Relaxed structures: P-4m2 Ga2AsP(001) [zincblende (100)] on P4/nmm SrTiN2(001)

2 cells of Ga2AsP(001) on 2 of SrTiN2(001), with [110] along [110]; the film is strained by −0.9% and −0.9% in the plane and +0.9% along its normal. The learned potential PET-MAD placed the film on the substrate, for up to three pairs of terminations. DFT then relaxed up to 6 Å on each side of the interface, with the rest of the substrate held and the rest of the film rigid, and the same atoms of each slab alone.

The interface (8 As, 16 Ga, 24 N, 8 P, 12 Sr and 12 Ti atoms), relaxed in r2SCAN+rVV10:
80
Lattice="3.877 3.877 0 -3.877 3.877 0 0 0 57.6" pbc="T T F"
Sr 0.007 1.942 7.17
Sr 0.007 5.819 7.17
N -1.935 3.877 7.327
N 1.942 3.877 7.327
Ti -1.937 3.88 9.142
Ti 1.94 3.88 9.142
N -0.002 0.002 9.802
N 1.935 1.941 9.804
N -0.002 3.879 9.802
N 1.935 5.818 9.804
Ti 0 1.94 10.46
Ti 0 5.817 10.46
N 0 1.939 12.288
N 0 5.816 12.288
Sr -1.938 3.877 12.394
Sr 1.938 3.877 12.394
Sr 0 1.939 14.884
Sr 0 5.816 14.884
N -1.938 3.877 14.991
N 1.938 3.877 14.991
Ti -1.938 3.877 16.819
Ti 1.938 3.877 16.819
N 0 0 17.485
N -1.938 1.939 17.485
N 1.939 1.939 17.485
N 0 3.877 17.485
Ti 0 1.939 18.152
Ti 0 5.816 18.152
N 0 1.939 19.98
N 0 5.816 19.98
Sr -1.938 3.877 20.086
Sr 1.938 3.877 20.086
Sr 0 1.939 22.576
Sr 0 5.816 22.576
N -1.938 3.877 22.683
N 1.938 3.877 22.683
Ti -1.938 3.877 24.507
Ti 1.939 3.877 24.507
N -1.911 5.815 25.145
N 1.911 5.815 25.145
N 0 3.908 25.169
N 0 7.721 25.173
Ti 0 1.938 25.8
Ti 0 5.814 25.838
N 0.001 1.943 27.542
N 0 5.813 27.758
Sr -1.939 3.872 27.908
Sr 1.939 3.87 27.908
Ga 0.001 5.804 29.703
P -1.762 1.92 30.537
P 1.764 1.92 30.538
Ga -1.936 3.859 31.947
Ga 1.939 3.859 31.947
As 0.001 3.857 33.393
As 0.001 7.734 33.391
Ga 0.002 1.918 34.837
Ga 0.001 5.796 34.838
P -1.937 5.796 36.188
P 1.94 5.795 36.188
Ga -1.937 3.857 37.542
Ga 1.94 3.857 37.542
As 0.001 3.857 38.994
As 0.001 7.734 38.994
Ga 0.002 1.919 40.447
Ga 0.002 5.796 40.447
P -1.937 5.796 41.801
P 1.94 5.795 41.801
Ga -1.937 3.857 43.155
Ga 1.94 3.857 43.155
As 0.001 3.857 44.608
As 0.001 7.734 44.608
Ga 0.002 1.919 46.06
Ga 0.002 5.796 46.06
P -1.946 5.793 47.404
P 1.948 5.791 47.404
Ga -1.935 3.853 48.787
Ga 1.941 3.854 48.791
As 0.001 4.189 50.329
As 0.007 7.398 50.324
Ga 0.003 1.915 50.44

The strained slab of P-4m2 Ga2AsP(001) [zincblende (100)] alone (8 As, 16 Ga and 8 P atoms), relaxed in r2SCAN+rVV10:
32
Lattice="3.877 3.877 0 -3.877 3.877 0 0 0 33.6" pbc="T T F"
Ga 0.004 5.789 6.706
P -1.695 1.913 6.883
P 1.703 1.913 6.883
Ga -1.935 3.851 8.324
Ga 1.943 3.851 8.324
As 0.004 3.848 9.79
As 0.004 7.73 9.79
Ga 0.004 1.912 11.238
Ga 0.004 5.789 11.235
P -1.935 5.787 12.586
P 1.942 5.787 12.586
Ga -1.935 3.849 13.94
Ga 1.942 3.849 13.94
As 0.004 3.849 15.392
As 0.004 7.726 15.392
Ga 0.004 1.91 16.845
Ga 0.004 5.787 16.845
P -1.935 5.787 18.199
P 1.942 5.787 18.199
Ga -1.935 3.849 19.553
Ga 1.942 3.849 19.553
As 0.004 3.849 21.006
As 0.004 7.726 21.006
Ga 0.004 1.91 22.458
Ga 0.004 5.787 22.458
P -1.944 5.785 23.802
P 1.95 5.783 23.802
Ga -1.933 3.845 25.185
Ga 1.943 3.846 25.189
As 0.003 4.181 26.727
As 0.009 7.389 26.723
Ga 0.005 1.907 26.838

The interface (8 As, 16 Ga, 24 N, 8 P, 12 Sr and 12 Ti atoms), relaxed in r2SCAN+rVV10:
80
Lattice="3.877 3.877 0 -3.877 3.877 0 0 0 57.6" pbc="T T F"
Sr 0.007 1.942 7.148
Sr 0.007 5.819 7.148
N -1.935 3.877 7.305
N 1.942 3.877 7.305
Ti -1.937 3.88 9.12
Ti 1.94 3.88 9.12
N -0.002 0.002 9.78
N 1.935 1.941 9.782
N -0.002 3.879 9.78
N 1.935 5.818 9.782
Ti 0 1.94 10.438
Ti 0 5.817 10.438
N 0 1.939 12.266
N 0 5.816 12.266
Sr -1.938 3.877 12.372
Sr 1.938 3.877 12.372
Sr 0 1.939 14.862
Sr 0 5.816 14.862
N -1.938 3.877 14.969
N 1.938 3.877 14.969
Ti -1.938 3.877 16.797
Ti 1.938 3.877 16.797
N 0 0 17.463
N -1.938 1.939 17.463
N 1.939 1.939 17.463
N 0 3.877 17.463
Ti 0 1.939 18.13
Ti 0 5.816 18.13
N 0 1.939 19.958
N 0 5.816 19.958
Sr -1.938 3.877 20.065
Sr 1.938 3.877 20.065
Sr 0 1.939 22.555
Sr 0 5.816 22.555
N -1.938 3.877 22.661
N 1.938 3.877 22.661
Ti -1.938 3.879 24.484
Ti 1.939 3.879 24.484
N -1.912 5.818 25.125
N 1.913 5.818 25.125
N 0.001 7.725 25.148
N 0.001 3.912 25.153
Ti 0.002 1.941 25.779
Ti 0.001 5.819 25.818
N 0.002 1.935 27.523
N 0.003 5.823 27.738
Sr -1.935 3.888 27.875
Sr 1.941 3.888 27.876
Ga 0.004 5.835 29.69
As -1.671 1.972 30.568
As 1.681 1.972 30.569
Ga -1.935 3.91 32.077
Ga 1.945 3.91 32.077
P 0.005 0.029 33.426
P 0.005 3.919 33.423
Ga 0.006 1.975 34.767
Ga 0.006 5.851 34.776
As -1.933 1.974 36.218
As 1.944 1.974 36.218
Ga -1.933 3.913 37.67
Ga 1.944 3.913 37.67
P 0.006 0.036 39.024
P 0.006 3.913 39.024
Ga 0.006 1.974 40.379
Ga 0.006 5.851 40.379
As -1.933 1.974 41.831
As 1.944 1.974 41.831
Ga -1.933 3.913 43.283
Ga 1.944 3.913 43.283
P 0.006 0.036 44.638
P 0.006 3.913 44.638
Ga 0.006 1.974 45.992
Ga 0.006 5.851 45.992
As -1.934 1.972 47.43
As 1.944 1.975 47.43
Ga -1.935 3.912 48.904
Ga 1.942 3.913 48.908
P 0.002 4.153 50.345
P 0.006 7.552 50.344
Ga 0.008 1.976 50.458

The strained slab of P-4m2 Ga2AsP(001) [zincblende (100)] alone (8 As, 16 Ga and 8 P atoms), relaxed in r2SCAN+rVV10:
32
Lattice="3.877 3.877 0 -3.877 3.877 0 0 0 33.6" pbc="T T F"
Ga 0.008 5.854 6.718
As -1.598 1.978 6.888
As 1.615 1.978 6.889
Ga -1.931 3.916 8.436
Ga 1.946 3.917 8.436
P 0.008 0.03 9.804
P 0.008 3.924 9.804
Ga 0.007 1.977 11.146
Ga 0.007 5.853 11.157
As -1.931 1.975 12.597
As 1.946 1.975 12.597
Ga -1.931 3.914 14.049
Ga 1.946 3.914 14.049
P 0.007 0.037 15.403
P 0.007 3.914 15.403
Ga 0.007 1.975 16.757
Ga 0.007 5.852 16.757
As -1.931 1.975 18.21
As 1.946 1.975 18.21
Ga -1.931 3.914 19.662
Ga 1.946 3.914 19.662
P 0.007 0.037 21.016
P 0.007 3.914 21.016
Ga 0.007 1.975 22.37
Ga 0.007 5.852 22.37
As -1.932 1.973 23.809
As 1.945 1.976 23.809
Ga -1.933 3.913 25.283
Ga 1.944 3.914 25.286
P 0.004 4.154 26.723
P 0.008 7.553 26.723
Ga 0.009 1.977 26.837
